Relaxed crystal structures

Zn3WN4 (Pmn21), relaxed in HSEsol:
{"group": "Pmn2_1", "cell": {"a": 6.482, "b": 5.608, "c": 5.268}, "sites": [["Zn", "2a", 0, 0.1672, 0], ["Zn", "4b", 0.2485, 0.3325, 0.4991], ["W", "2a", 0, 0.8302, 0.4994], ["N", "2a", 0, 0.1427, 0.6149], ["N", "2a", 0, 0.829, 0.1493], ["N", "4b", 0.2359, 0.674, 0.6145]]}
